Relaxed surfaces of Gd4Ni3Bi8 (P-42m)

Miller indices refer to the conventional cell with roughly a = 6.4 Å, c = 9.5 Å. A slab's termination, or an adsorbate's site, needn't be the most stable one. Unless it was free, the lattice is the bulk crystal's, which may come from another functional.

A (111) slab (48 Bi, 24 Gd and 18 Ni atoms), relaxed in r2SCAN with the first 30 atoms held:
90
Lattice="11.4552 0 0 -4.3576 16.5784 0 0 0 26.7336" pbc="T T F"
Bi 9.511 5.737 11.764
Bi 1.605 14.026 11.764
Bi 7.69 1.612 11.873
Bi -0.217 9.901 11.873
Bi 3.953 3.212 12.375
Ni 9.681 3.212 12.375
Ni 0 7.356 12.375
Bi 5.728 7.356 12.375
Ni 1.774 11.501 12.375
Bi 7.502 11.501 12.375
Bi -2.179 15.646 12.375
Ni 3.549 15.646 12.375
Gd 10.621 0.357 13.27
Gd 0.907 4.516 13.347
Gd 2.715 8.646 13.27
Gd 4.456 12.805 13.347
Gd 5.191 0.183 13.479
Gd 7 4.406 13.479
Gd 8.74 8.472 13.479
Gd -0.907 12.696 13.479
Bi 2.179 1.519 14.412
Bi 3.953 5.664 14.412
Ni 9.681 5.664 14.412
Bi 5.728 9.809 14.412
Ni 1.774 13.953 14.412
Bi 7.502 13.953 14.412
Bi 9.85 3.074 14.969
Bi 0.217 7.329 14.969
Bi 1.944 11.363 14.969
Bi 3.766 15.618 14.969
Bi 9.627 0.776 7.468
Bi 1.72 9.065 7.468
Bi 0.023 4.89 7.77
Bi 3.571 13.179 7.77
Bi 5.587 2.506 8.108
Bi 7.321 6.675 8.087
Bi -2.32 10.795 8.108
Bi -0.585 14.964 8.087
Ni -0.281 2.489 8.555
Ni 1.56 6.759 8.555
Ni 3.268 10.778 8.555
Ni 5.109 15.048 8.555
Gd 4.332 7.942 9.312
Gd -3.575 16.231 9.312
Gd 2.639 3.785 9.357
Gd 6.188 12.074 9.357
Gd 8.749 3.563 9.452
Gd -0.896 7.782 9.451
Gd 0.843 11.853 9.452
Gd 2.653 16.071 9.451
Bi 4.007 0.729 10.073
Bi 5.792 4.886 10.074
Bi 7.555 9.018 10.073
Bi -2.115 13.175 10.074
Ni 9.715 0.74 10.179
Ni 1.809 9.03 10.179
Bi 0.256 2.39 11.016
Bi 1.997 6.453 11.025
Bi 3.804 10.679 11.016
Bi 5.545 14.742 11.025
Bi 5.891 2.385 15.642
Bi -2.016 10.674 15.642
Bi 7.724 6.5 15.966
Bi -0.182 14.79 15.966
Ni 7.87 3.9 16.477
Ni -1.75 8.194 16.48
Ni -0.036 12.189 16.477
Ni 1.798 16.483 16.48
Bi 2.071 4.015 16.688
Bi 3.955 8.118 16.737
Bi 5.62 12.304 16.688
Bi -3.952 16.407 16.737
Gd 3.552 1.055 17.429
Gd 8.881 1.103 17.37
Gd 5.235 4.994 17.428
Gd -0.904 5.288 17.36
Gd 7.101 9.344 17.429
Gd 0.974 9.392 17.37
Gd -2.671 13.283 17.428
Gd 2.645 13.577 17.36
Ni 6.54 2.101 18.09
Ni -1.366 10.39 18.09
Bi 0.585 2.214 18.693
Bi 2.35 6.344 18.689
Bi 4.134 10.503 18.693
Bi 5.899 14.633 18.689
Bi 7.861 4.042 19.084
Bi -1.85 8.094 19.085
Bi -0.046 12.331 19.084
Bi 1.699 16.384 19.085

A (001) slab (32 Bi, 16 Gd and 12 Ni atoms), relaxed in r2SCAN with the first 26 atoms held:
60
Lattice="6.3759 0 0 0 12.7518 0 0 0 31.835" pbc="T T F"
Gd 4.752 1.624 12.05
Gd 1.624 4.752 12.05
Gd 4.752 8 12.05
Gd 1.624 11.127 12.05
Bi 0 0 14.628
Bi 3.188 0 14.628
Bi 0 3.188 14.628
Bi 3.188 3.188 14.628
Bi 0 6.376 14.628
Bi 3.188 6.376 14.628
Bi 0 9.564 14.628
Bi 3.188 9.564 14.628
Gd 1.624 1.624 17.207
Gd 4.752 4.752 17.207
Gd 1.624 8 17.207
Gd 4.752 11.127 17.207
Bi 4.824 1.552 18.086
Bi 1.552 4.824 18.086
Bi 4.824 7.928 18.086
Bi 1.552 11.2 18.086
Ni 3.188 0 19.387
Ni 0 3.188 19.387
Ni 3.188 3.188 19.387
Ni 3.188 6.376 19.387
Ni 0 9.564 19.387
Ni 3.188 9.564 19.387
Gd 1.593 1.593 8.133
Gd 4.783 4.783 8.133
Gd 1.593 7.969 8.133
Gd 4.783 11.159 8.133
Bi 4.78 1.597 8.371
Bi 1.596 4.779 8.371
Bi 4.78 7.973 8.371
Bi 1.596 11.155 8.371
Ni 3.188 0 9.869
Ni 0 3.188 9.865
Ni 3.188 6.376 9.869
Ni 0 9.564 9.865
Ni 3.188 3.188 9.953
Ni 3.188 9.564 9.953
Bi 1.558 1.56 11.329
Bi 4.818 4.816 11.329
Bi 1.558 7.936 11.329
Bi 4.818 11.192 11.329
Bi 1.552 1.552 20.707
Bi 4.824 4.824 20.707
Bi 1.552 7.928 20.707
Bi 4.824 11.2 20.707
Gd 4.758 1.621 21.56
Gd 1.618 4.755 21.56
Gd 4.758 7.997 21.56
Gd 1.618 11.131 21.56
Bi 0 0 24.143
Bi 3.188 0 24.142
Bi 0 3.188 24.146
Bi 0 6.376 24.143
Bi 3.188 6.376 24.142
Bi 0 9.564 24.146
Bi 3.188 3.188 24.163
Bi 3.188 9.564 24.163

A (201) slab (64 Bi, 32 Gd and 24 Ni atoms), relaxed in r2SCAN with the first 50 atoms held:
120
Lattice="12.7518 0 0 0 20.0731 0 0 0 27.4714" pbc="T T F"
Gd 4.752 4.608 11.561
Gd 11.127 4.608 11.561
Bi 1.552 3.751 11.771
Bi 7.928 3.751 11.771
Bi 4.824 13.815 11.851
Bi 11.2 13.815 11.851
Bi 0 7.55 12.224
Bi 3.188 7.55 12.224
Bi 6.376 7.55 12.224
Bi 9.564 7.55 12.224
Bi 0 17.586 12.224
Bi 3.188 17.586 12.224
Bi 6.376 17.586 12.224
Bi 9.564 17.586 12.224
Bi 4.824 1.285 12.597
Bi 11.2 1.285 12.597
Bi 1.552 11.348 12.678
Bi 7.928 11.348 12.678
Gd 1.624 0.474 12.946
Gd 8 0.474 12.946
Gd 4.752 10.491 12.888
Gd 11.127 10.491 12.888
Ni 0 3.038 13.736
Ni 3.188 3.038 13.736
Ni 6.376 3.038 13.736
Ni 9.564 3.038 13.736
Ni 3.188 13.074 13.736
Ni 9.564 13.074 13.736
Gd 1.624 5.601 14.526
Gd 8 5.601 14.526
Gd 4.752 15.657 14.584
Gd 11.127 15.657 14.584
Bi 1.552 14.8 14.794
Bi 7.928 14.8 14.794
Bi 4.824 4.791 14.874
Bi 11.2 4.791 14.874
Bi 0 8.562 15.247
Bi 3.188 8.562 15.247
Bi 6.376 8.562 15.247
Bi 9.564 8.562 15.247
Bi 0 18.599 15.247
Bi 3.188 18.599 15.247
Bi 6.376 18.599 15.247
Bi 9.564 18.599 15.247
Bi 4.824 12.334 15.62
Bi 11.2 12.334 15.62
Bi 1.552 2.324 15.7
Bi 7.928 2.324 15.7
Gd 4.752 1.468 15.911
Gd 11.127 1.468 15.911
Bi 5.02 3.523 8.078
Ni 3.167 11.418 8.346
Bi 1.291 13.035 8.496
Bi 7.929 12.688 8.637
Ni 3.546 1.55 8.653
Gd 8.163 3.645 8.716
Gd 1.711 3.748 8.729
Gd 4.712 13.668 8.766
Gd 10.978 13.789 8.773
Bi 11.425 2.721 8.856
Bi 3.16 16.615 9.04
Bi 9.53 16.701 9.045
Bi 3.31 6.546 9.101
Bi 9.674 6.553 9.083
Bi 0.181 6.706 9.099
Bi 6.567 6.697 9.138
Bi 6.256 16.623 9.135
Bi 12.627 16.707 9.153
Bi 1.387 0.413 9.508
Bi 7.807 0.477 9.639
Bi 4.973 10.254 9.618
Bi 11.201 10.504 9.552
Gd 8.128 9.523 9.995
Gd 1.615 9.58 9.993
Gd 4.731 19.485 9.963
Gd 11.005 19.538 9.986
Ni 5.698 2.099 10.158
Ni 9.654 2.055 10.641
Ni 3.036 12.146 10.627
Ni 0.151 12.157 10.69
Ni 6.5 12.164 10.701
Ni 9.446 12.167 10.715
Ni 3.119 1.985 10.846
Gd 7.987 14.686 11.427
Gd 1.621 14.688 11.454
Gd 1.61 11.463 16.044
Gd 7.996 11.461 16.017
Ni 9.495 4.091 16.625
Ni 3.278 4.02 16.83
Ni 0.125 13.984 16.771
Ni 3.07 13.981 16.756
Ni 6.528 13.991 16.782
Ni 9.41 14.003 16.846
Ni 12.073 3.975 17.313
Gd 4.629 6.61 17.485
Gd 11.108 6.664 17.508
Gd 1.753 16.625 17.476
Gd 7.991 16.568 17.479
Bi 1.431 5.597 17.832
Bi 4.825 15.644 17.919
Bi 11.349 15.895 17.852
Bi 7.762 5.662 17.964
Bi 6.251 9.442 18.319
Bi 12.631 9.526 18.337
Bi 0.191 19.451 18.332
Bi 3.154 9.447 18.424
Bi 9.536 9.533 18.43
Bi 6.555 19.444 18.367
Bi 3.298 19.596 18.391
Bi 9.687 19.606 18.371
Bi 5.049 3.355 18.615
Gd 8.086 2.33 18.743
Gd 4.604 12.359 18.698
Gd 11.088 12.481 18.704
Gd 1.787 2.43 18.755
Ni 9.922 4.525 18.818
Bi 1.554 13.46 18.834
Bi 7.668 13.114 18.977
Ni 9.544 14.731 19.126
Bi 11.396 2.552 19.395

A (100) slab (16 Bi, 8 Gd and 6 Ni atoms, net moment 0.1 μB), relaxed in r2SCAN with the first 11 atoms held:
30
Lattice="6.3759 0 0 0 9.5168 0 0 0 28.1318" pbc="T T F"
Gd 4.752 2.18 12.442
Gd 1.624 7.337 12.442
Bi 1.552 1.3 12.514
Bi 4.824 8.216 12.514
Ni 3.188 0 14.066
Bi 0 4.758 14.066
Bi 3.188 4.758 14.066
Bi 4.824 1.3 15.618
Bi 1.552 8.216 15.618
Gd 1.624 2.18 15.69
Gd 4.752 7.337 15.69
Bi 0 4.758 7.733
Bi 3.188 4.758 7.696
Bi 4.782 1.213 9.199
Bi 1.594 8.304 9.199
Gd 1.625 2.225 9.368
Gd 4.75 7.292 9.368
Bi 0 4.758 10.81
Bi 3.188 4.758 10.824
Ni 0 0 10.879
Ni 3.188 0 10.926
Ni 0 0 17.225
Ni 3.188 0 17.253
Bi 0 4.758 17.351
Bi 3.188 4.758 17.489
Gd 4.617 2.109 18.614
Gd 1.759 7.407 18.614
Bi 1.211 1.389 19.127
Bi 5.165 8.128 19.127
Ni 3.188 0 19.631

A (102) slab (32 Bi, 16 Gd and 12 Ni atoms, net moment 0.4 μB), relaxed in r2SCAN with the first 30 atoms held:
60
Lattice="6.3759 0 0 0 15.9116 0 0 0 31.4456" pbc="T T F"
Bi 4.824 1.048 12.252
Ni 0 3.137 12.315
Ni 3.188 3.137 12.315
Bi 0 11.093 12.315
Bi 3.188 11.093 12.315
Bi 4.824 5.226 12.379
Gd 1.624 5.694 13.127
Gd 4.752 13.888 13.447
Bi 1.552 14.473 14.108
Ni 3.188 0.582 14.222
Bi 0 8.538 14.222
Bi 3.188 8.538 14.222
Bi 1.552 2.604 14.336
Gd 4.752 3.188 14.997
Gd 1.624 11.382 15.317
Bi 0 5.983 16.129
Bi 3.188 5.983 16.129
Bi 4.824 11.85 16.065
Ni 0 13.939 16.129
Ni 3.188 13.939 16.129
Bi 4.824 0.117 16.192
Gd 1.624 0.584 16.94
Gd 4.752 8.779 17.26
Bi 1.552 9.363 17.921
Bi 0 3.428 18.035
Bi 3.188 3.428 18.035
Ni 3.188 11.384 18.035
Bi 1.552 13.405 18.15
Gd 4.752 13.99 18.811
Gd 1.624 6.272 19.13
Bi 4.657 5.93 7.87
Gd 1.485 5.95 8.116
Bi 4.727 10.181 8.309
Ni 6.025 8.027 8.848
Ni 3.49 7.978 8.934
Gd 1.601 10.601 9.453
Gd 4.773 3.302 9.876
Bi 1.587 3.424 10.135
Ni 3.23 5.654 10.21
Bi 0.045 13.555 10.291
Bi 3.11 13.642 10.293
Bi 1.517 7.718 10.653
Gd 4.73 8.245 11.278
Gd 1.621 0.513 11.625
Bi 4.919 6.879 19.813
Bi 6.341 0.93 19.972
Bi 4.784 10.863 19.99
Ni 2.954 8.784 20.092
Ni 0.235 8.89 20.077
Bi 3.181 0.874 20.164
Gd 1.564 11.386 20.713
Gd 4.8 3.845 20.922
Ni 3.042 6.518 21.477
Bi 1.653 4.411 21.864
Bi 6.359 14.153 21.984
Bi 3.2 13.933 22.078
Bi 1.428 8.262 22.314
Gd 4.66 8.874 22.41
Bi 6.191 11.648 23.659
Bi 2.864 11.259 23.785

A (101) slab (32 Bi, 16 Gd and 12 Ni atoms, net moment 0.9 μB), relaxed in r2SCAN with the first 14 atoms held:
60
Lattice="11.4552 0 0 0 12.7518 0 0 0 25.974" pbc="T T F"
Bi 9.85 1.552 12.422
Bi 9.85 7.928 12.422
Gd 10.621 4.752 12.851
Gd 10.621 11.127 12.851
Bi 2.179 0 12.987
Bi 2.179 3.188 12.987
Ni 7.906 3.188 12.987
Bi 2.179 6.376 12.987
Bi 2.179 9.564 12.987
Ni 7.906 9.564 12.987
Gd 5.191 4.752 13.123
Gd 5.191 11.127 13.123
Bi 5.962 1.552 13.552
Bi 5.962 7.928 13.552
Bi 9.027 1.392 8.11
Gd 9.047 4.701 8.217
Gd 9.195 11.025 8.165
Ni 10.904 3.012 8.413
Bi 9.446 7.924 8.465
Bi 0.517 4.929 9.675
Bi 0.395 11.205 9.713
Bi 3.988 3.125 10.126
Bi 4.051 9.505 10.096
Bi 3.786 0.094 10.295
Bi 3.824 6.495 10.321
Gd 0.824 8.089 10.337
Gd 0.822 1.662 10.369
Ni 9.692 6.134 10.442
Ni 9.641 12.571 10.36
Ni 9.611 9.803 10.509
Gd 6.968 1.635 10.566
Ni 9.725 3.469 10.584
Gd 6.996 7.991 10.592
Bi 7.466 4.816 10.955
Bi 7.477 11.219 10.964
Bi 8.094 4.842 14.961
Bi 8.14 11.197 14.989
Gd 8.882 1.588 15.645
Gd 3.506 1.768 15.636
Ni 6.305 0.209 15.707
Ni 6.255 3.004 15.703
Bi 0.466 3.176 15.686
Gd 3.557 8.035 15.695
Gd 8.854 7.955 15.663
Bi 0.498 9.549 15.67
Ni 6.179 9.455 15.663
Ni 6.265 6.673 15.792
Bi 0.464 0.016 15.866
Bi 0.456 6.387 15.888
Bi 4.136 11.403 16.19
Bi 4.348 4.84 16.283
Ni 4.927 9.583 17.693
Bi 6.128 1.542 17.922
Gd 7.237 4.68 17.913
Gd 7.135 11.084 17.926
Bi 6.277 7.618 18.307
Bi 10.203 6.002 18.387
Bi 10.176 12.304 18.367
Bi 9.148 8.757 18.821
Bi 9.047 2.231 18.875

A (100) slab (32 Bi, 16 Gd and 12 Ni atoms, net moment 0.6 μB), relaxed in r2SCAN with the first 22 atoms held:
60
Lattice="6.3759 0 0 0 19.0336 0 0 0 28.1318" pbc="T T F"
Gd 4.752 2.18 12.442
Gd 1.624 7.337 12.442
Gd 4.752 11.697 12.442
Gd 1.624 16.854 12.442
Bi 1.552 1.3 12.514
Bi 4.824 8.216 12.514
Bi 1.552 10.817 12.514
Bi 4.824 17.733 12.514
Ni 3.188 0 14.066
Bi 0 4.758 14.066
Bi 3.188 4.758 14.066
Ni 3.188 9.517 14.066
Bi 0 14.275 14.066
Bi 3.188 14.275 14.066
Bi 4.824 1.3 15.618
Bi 1.552 8.216 15.618
Bi 4.824 10.817 15.618
Bi 1.552 17.733 15.618
Gd 1.624 2.18 15.69
Gd 4.752 7.337 15.69
Gd 1.624 11.697 15.69
Gd 4.752 16.854 15.69
Bi 3.303 4.68 7.684
Bi 0.114 4.953 7.716
Ni 3.123 18.908 8.496
Bi 1.055 17.621 8.811
Bi 1.605 8.154 9.034
Bi 5.108 1.23 9.136
Gd 1.726 2.199 9.346
Bi 4.78 10.651 9.301
Gd 4.762 7.29 9.426
Gd 1.582 11.514 9.492
Gd 4.534 16.843 9.555
Bi 3.062 14.202 10.639
Bi 0.072 4.721 10.804
Bi 3.255 4.731 10.822
Ni 0.186 9.392 10.844
Bi 6.327 14.218 10.751
Ni 3.024 9.435 10.882
Ni 0.22 18.875 10.928
Ni 3.088 19.019 10.859
Ni 6.156 9.358 17.204
Ni 3.287 9.502 17.272
Bi 3.121 14.248 17.31
Bi 6.304 14.237 17.328
Ni 6.19 18.908 17.288
Ni 3.352 18.952 17.25
Bi 0.049 4.701 17.381
Bi 3.314 4.685 17.493
Gd 4.794 1.997 18.64
Gd 1.842 7.326 18.576
Gd 1.614 16.806 18.706
Bi 1.596 1.135 18.831
Gd 4.65 11.716 18.786
Bi 1.268 10.747 18.996
Bi 4.771 17.671 19.097
Bi 5.321 8.104 19.32
Ni 3.253 9.392 19.636
Bi 3.073 14.197 20.448
Bi 6.262 14.47 20.415

A (212) slab (48 Bi, 24 Gd and 18 Ni atoms, net moment 0.7 μB), relaxed in r2SCAN with the first 38 atoms held:
90
Lattice="11.4552 0 0 3.5488 13.8082 0 0 0 30.1367" pbc="T T F"
Gd 1.643 0.272 12.093
Bi 10.085 1.824 12.59
Bi 4.141 7.051 12.582
Ni 6.132 8.728 12.59
Bi 11.86 8.728 12.59
Bi 6.302 3.474 12.663
Gd 8.813 10.261 13.134
Gd 3.451 10.195 13.292
Bi 2.414 3.04 13.707
Ni 4.358 4.768 13.813
Bi 10.085 4.768 13.813
Ni 6.132 11.672 13.813
Bi 11.86 11.672 13.813
Bi 8.123 13.427 13.854
Gd 7.073 6.264 14.287
Gd 1.643 6.16 14.539
Ni 2.583 0.808 15.036
Bi 8.311 0.808 15.036
Bi 10.085 7.712 15.036
Bi 4.141 12.94 15.028
Bi 6.302 9.362 15.109
Gd 5.264 2.341 15.58
Gd 11.357 2.275 15.738
Bi 2.414 8.928 16.153
Ni 2.583 3.752 16.259
Bi 8.311 3.752 16.259
Bi 4.574 5.507 16.299
Ni 4.358 10.656 16.259
Bi 10.085 10.656 16.259
Gd 7.073 12.153 16.733
Gd 13.098 12.048 16.984
Bi 12.047 5.02 17.474
Ni 2.583 6.696 17.482
Bi 8.311 6.696 17.482
Bi 10.085 13.6 17.482
Bi 2.753 1.442 17.555
Gd 5.264 8.229 18.026
Gd 11.357 8.163 18.184
Bi 7.984 8.976 7.636
Bi 3.831 10.729 7.56
Ni 9.484 11.004 8.059
Gd 12.271 12.283 8.48
Bi 5.929 5.088 8.573
Gd 6.967 12.056 8.592
Bi 2.058 6.705 8.717
Bi 3.93 13.558 8.685
Bi 7.713 1.54 8.799
Ni 7.615 6.929 9.118
Ni 9.557 13.379 9.116
Gd 10.546 8.314 9.541
Gd 5.22 8.257 9.721
Bi 4.175 1.243 9.826
Bi 13.678 9.579 9.945
Bi 11.744 2.822 10.061
Ni 6.09 3.074 10.148
Bi 9.941 11.285 10.483
Gd 8.714 4.332 10.65
Gd 3.46 4.358 10.844
Ni 6.161 5.705 11.147
Bi 11.91 5.725 11.158
Bi 5.948 10.991 11.321
Bi 13.717 12.679 11.306
Ni 7.928 12.813 11.268
Bi 8.155 7.494 11.527
Gd 7.048 0.415 11.848
Bi 10.243 1.09 18.408
Bi 8.211 9.655 18.694
Bi 4.559 11.422 18.675
Ni 0.792 2.757 18.841
Ni 2.647 9.434 18.798
Bi 6.473 2.792 18.879
Gd 3.503 4.137 19.149
Gd 9.612 4.23 19.375
Bi 12.15 11.068 19.945
Ni 14.168 12.821 19.937
Bi 6.603 5.682 19.998
Bi 2.794 7.124 20.119
Bi 8.34 12.713 20.146
Gd 1.8 0.266 20.413
Gd 7.912 0.3 20.491
Ni 12.345 8.664 20.663
Ni 10.947 1.581 20.829
Bi 10.658 6.801 21.15
Bi 12.369 3.658 21.284
Bi 4.916 1.789 21.359
Bi 6.495 8.71 21.372
Gd 3.608 10.35 21.39
Gd 9.527 9.863 21.502
Bi 14.011 13.471 22.447
Bi 6.691 11.546 22.502

A (101) slab (32 Bi, 16 Gd and 12 Ni atoms, net moment 0.2 μB), relaxed in r2SCAN:
60
Lattice="11.4552 0 0 0 12.7518 0 0 0 25.974" pbc="T T F"
Bi 2.292 6.633 7.535
Bi 2.267 9.636 7.621
Bi 4.915 1.345 7.686
Gd 5.294 10.96 8.03
Gd 5.08 4.667 8.215
Bi 6.042 7.852 8.34
Ni 6.735 2.578 8.925
Bi 8.11 4.756 9.564
Bi 8.046 11.26 9.567
Bi 0.28 6.497 9.792
Ni 6.045 0.36 10.024
Bi 0.26 0.215 10.136
Bi 0.463 9.617 10.125
Gd 3.464 8.051 10.322
Gd 8.699 8.091 10.259
Bi 0.388 3.311 10.392
Ni 6.025 6.139 10.363
Ni 6.034 9.657 10.357
Gd 8.729 1.636 10.473
Gd 3.334 1.7 10.497
Ni 6.078 3.586 10.926
Bi 3.768 4.877 11.02
Bi 4.119 11.354 10.962
Bi 6.281 7.932 12.353
Bi 6.171 1.481 12.452
Gd 7.166 11.148 12.686
Bi 10.239 0.028 12.916
Ni 4.412 3.25 12.942
Bi 10.065 6.405 12.912
Ni 4.322 9.631 12.923
Gd 7.077 4.853 13.013
Bi 10.027 9.611 12.978
Gd 1.663 11.157 13.122
Bi 10.011 3.223 13.162
Bi 2.439 7.857 13.333
Gd 1.543 4.734 13.352
Bi 2.481 1.556 13.519
Bi 4.76 11.306 14.884
Bi 4.497 4.867 15.023
Ni 2.857 9.528 15.256
Gd 5.394 8.024 15.358
Gd 0.042 8.043 15.494
Gd 5.322 1.676 15.632
Bi 8.487 6.507 15.643
Bi 8.39 9.615 15.647
Ni 2.763 0.165 15.699
Gd 0.021 1.706 15.699
Bi 8.407 0.149 15.771
Ni 2.547 2.957 15.753
Bi 8.35 3.209 15.927
Ni 2.697 6.928 15.869
Bi 0.764 11.155 16.287
Bi 0.733 4.911 16.43
Ni 1.899 8.952 17.279
Gd 3.663 11.01 17.793
Gd 3.432 4.661 17.903
Bi 2.754 1.469 17.975
Bi 3.942 7.777 18.24
Bi 6.641 12.409 18.254
Bi 5.687 2.411 18.751

A (101) slab (48 Bi, 24 Gd and 18 Ni atoms, net moment 1.6 μB), relaxed in r2SCAN:
90
Lattice="11.4552 0 0 0 12.7518 0 0 0 31.271" pbc="T T F"
Bi 2.659 6.736 7.61
Bi 2.233 9.674 7.607
Bi 4.794 1.387 7.756
Bi 5.704 7.807 8.082
Gd 5.198 11.036 8.107
Gd 5.137 4.571 8.229
Ni 6.855 2.577 8.671
Bi 8.061 4.763 9.613
Bi 7.919 11.182 9.612
Ni 6.015 0.49 10.088
Bi 0.415 6.471 10.125
Bi 0.351 9.588 10.102
Bi 0.368 0.117 10.222
Bi 0.354 3.198 10.192
Ni 6.103 6.518 10.308
Gd 8.66 8.023 10.335
Ni 6.029 9.295 10.266
Gd 8.696 1.581 10.379
Gd 3.354 8.123 10.507
Gd 3.326 1.692 10.634
Ni 5.896 3.149 10.69
Bi 4.208 11.282 11.04
Bi 4.006 4.975 11.101
Bi 6.221 7.906 12.525
Bi 6.311 1.42 12.596
Gd 7.136 11.1 12.734
Gd 7.086 4.739 12.811
Bi 10.118 6.421 12.848
Bi 10.184 0.016 12.9
Ni 4.474 3.2 12.927
Bi 10.118 3.218 12.914
Bi 10.109 9.583 12.925
Gd 1.574 4.763 13.126
Ni 4.292 9.618 13.054
Gd 1.652 11.184 13.091
Bi 2.392 7.937 13.618
Bi 2.47 1.66 13.752
Bi 4.594 4.81 15.005
Bi 4.741 11.27 14.995
Ni 2.671 9.792 15.471
Bi 8.34 0.007 15.648
Gd 5.312 1.666 15.637
Ni 2.535 6.216 15.608
Bi 8.282 6.374 15.621
Gd 5.271 8.016 15.569
Gd 11.316 8.027 15.637
Bi 8.312 9.574 15.603
Gd 11.354 1.635 15.701
Bi 8.318 3.209 15.672
Ni 2.63 12.599 15.653
Ni 2.513 3.42 15.814
Bi 0.423 4.887 16.261
Bi 0.58 11.18 16.278
Bi 2.704 8.019 17.517
Bi 2.78 1.547 17.654
Gd 3.585 11.125 18.125
Ni 0.88 3.214 18.177
Gd 3.507 4.803 18.21
Bi 6.574 0.017 18.325
Ni 0.709 9.561 18.341
Bi 6.455 3.181 18.444
Bi 6.456 6.372 18.351
Bi 6.485 9.58 18.357
Gd 9.476 4.731 18.545
Gd 9.554 11.112 18.47
Bi 10.408 1.521 18.746
Bi 10.304 7.803 18.667
Bi 0.963 4.847 20.233
Bi 1.168 11.307 20.196
Gd 1.845 8.004 20.625
Ni 10.75 9.478 20.616
Gd 1.803 1.648 20.759
Gd 7.918 7.993 20.891
Ni 10.606 0.192 20.991
Gd 7.956 1.663 20.96
Ni 10.466 2.927 20.986
Bi 4.817 9.573 21.041
Bi 4.838 0.103 21.119
Bi 4.798 6.493 21.057
Bi 4.699 3.222 21.216
Ni 10.572 6.889 21.187
Bi 8.631 11.157 21.64
Bi 8.624 4.837 21.658
Ni 9.761 8.936 22.625
Gd 11.333 4.694 23.125
Gd 0.055 10.991 23.078
Bi 10.954 1.522 23.205
Bi 0.395 7.786 23.509
Bi 2.927 12.613 23.54
Bi 2.532 2.812 23.737

A (112) slab (64 Bi, 32 Gd and 24 Ni atoms), relaxed in r2SCAN with the first 46 atoms held:
120
Lattice="15.9116 0 0 5.692 14.8586 0 0 0 28.6669" pbc="T T F"
Ni 7.665 2.536 11.901
Bi 15.62 2.536 11.901
Ni 5.11 6.25 11.901
Bi 13.066 6.25 11.901
Bi 10.511 9.965 11.901
Ni 18.466 9.965 11.901
Bi 7.956 13.68 11.901
Ni 15.912 13.68 11.901
Gd 12.825 0.561 12.038
Gd 10.221 4.346 12.038
Gd 7.715 7.99 12.038
Gd 5.112 11.776 12.038
Gd 5.108 3.513 13.431
Gd 18.416 7.194 13.369
Gd 15.91 10.942 13.431
Gd 13.306 14.624 13.369
Bi 2.264 1.557 13.537
Ni 7.665 5.272 13.537
Bi 15.62 5.272 13.537
Bi 13.066 8.986 13.537
Bi 10.511 12.701 13.537
Ni 18.466 12.701 13.537
Bi 12.241 2.947 14.236
Bi 7.131 10.376 14.236
Bi 9.754 6.709 14.322
Bi 20.556 14.138 14.322
Bi 8.198 2.83 14.431
Bi 5.575 6.643 14.431
Bi 19 10.259 14.431
Bi 16.377 14.073 14.431
Bi 4.819 0.578 15.173
Ni 12.774 0.578 15.173
Bi 2.264 4.293 15.173
Ni 10.22 4.293 15.173
Ni 7.665 8.008 15.173
Bi 15.62 8.008 15.173
Ni 5.11 11.722 15.173
Bi 13.066 11.722 15.173
Gd 15.331 2.389 15.311
Gd 12.825 6.033 15.311
Gd 10.221 9.818 15.311
Gd 7.715 13.462 15.311
Gd 7.614 5.237 16.641
Gd 18.416 12.666 16.641
Gd 10.218 1.556 16.704
Gd 5.108 8.985 16.704
Bi 17.801 6.779 7.575
Bi 12.691 14.209 7.575
Bi 4.429 3.049 7.808
Bi 15.23 10.478 7.808
Bi 12.889 0.659 8.712
Bi 10.336 4.373 8.712
Bi 7.779 8.089 8.712
Bi 5.226 11.803 8.712
Ni 2.746 4.706 8.845
Ni 13.547 12.135 8.845
Ni 5.358 0.88 8.852
Ni 16.159 8.309 8.852
Gd 7.573 2.457 8.96
Gd 5.006 6.2 8.961
Gd 18.375 9.886 8.96
Gd 15.808 13.629 8.961
Bi 13.027 3.49 9.949
Bi 7.918 10.92 9.949
Bi 10.498 7.22 9.959
Bi 21.3 14.649 9.959
Gd 2.605 1.777 10.192
Gd 16 5.545 10.17
Ni 18.367 7.165 10.218
Gd 13.407 9.206 10.192
Gd 10.89 12.975 10.17
Ni 13.258 14.594 10.218
Bi 7.15 4.916 10.938
Bi 17.951 12.345 10.938
Bi 9.778 1.255 10.982
Bi 4.668 8.684 10.982
Bi 3.051 4.766 11.345
Bi 13.853 12.195 11.345
Bi 5.545 1.146 11.354
Bi 16.346 8.576 11.354
Ni 12.845 3.359 16.737
Ni 7.735 10.789 16.737
Bi 4.886 3.356 16.903
Bi 18.183 7.028 16.899
Bi 15.688 10.785 16.903
Bi 13.073 14.457 16.899
Bi 1.478 1.015 17.239
Bi 12.28 8.445 17.239
Bi 14.919 4.79 17.53
Bi 9.809 12.219 17.53
Bi 13.272 0.914 17.718
Bi 10.711 4.637 17.719
Bi 8.162 8.343 17.718
Bi 5.602 12.066 17.719
Ni 15.4 2.312 18.42
Ni 12.777 6.125 18.416
Ni 10.29 9.741 18.42
Ni 7.667 13.554 18.416
Gd 4.407 0.435 18.487
Gd 1.987 3.96 18.487
Gd 15.209 7.865 18.487
Gd 12.789 11.39 18.487
Bi 7.466 2.372 18.753
Bi 4.894 6.122 18.755
Bi 18.267 9.801 18.753
Bi 15.696 13.551 18.755
Ni 1.619 1.12 19.771
Gd 12.943 3.432 19.753
Gd 10.291 7.076 19.785
Ni 12.421 8.549 19.771
Gd 7.833 10.861 19.753
Gd 21.093 14.506 19.785
Bi 10.253 1.577 20.004
Bi 7.574 5.196 19.989
Bi 5.143 9.006 20.004
Bi 18.376 12.625 19.989
Bi 16.036 2.837 20.931
Bi 13.491 6.536 20.93
Bi 10.926 10.266 20.931
Bi 8.381 13.965 20.93
